Relaxed crystal structures

Ba3Ti3O8 (Cmmm), relaxed in r2SCAN:
{"group": "Cmmm", "cell": {"a": 17.002, "b": 5.664, "c": 3.989}, "sites": [["Ba", "2c", 0.5, 0, 0.5], ["Ba", "4h", 0.1691, 0, 0.5], ["Ti", "2a", 0, 0, 0], ["Ti", "4g", 0.3328, 0, 0], ["O", "8p", 0.0812, 0.2438, 0], ["O", "4e", 0.25, 0.25, 0], ["O", "4h", 0.3351, 0, 0.5]]}

Mg2TiO4 (Fd-3m), relaxed in r2SCAN:
{"group": "Fd-3m", "origin": 2, "cell": {"a": 8.378}, "sites": [["Mg", "16c", 0, 0, 0], ["Ti", "8b", 0.375, 0.375, 0.375], ["O", "32e", 0.2482, 0.2482, 0.2482]]}

Ba4Ti4O11 (P4/mmm), relaxed in r2SCAN:
{"group": "P4/mmm", "cell": {"a": 5.637, "c": 8.102}, "sites": [["Ba", "2e", 0, 0.5, 0.5], ["Ba", "2f", 0, 0.5, 0], ["Ti", "2g", 0, 0, 0.2527], ["Ti", "2h", 0.5, 0.5, 0.2352], ["O", "1a", 0, 0, 0], ["O", "1b", 0, 0, 0.5], ["O", "1c", 0.5, 0.5, 0], ["O", "8r", 0.2534, 0.2534, 0.2542]]}
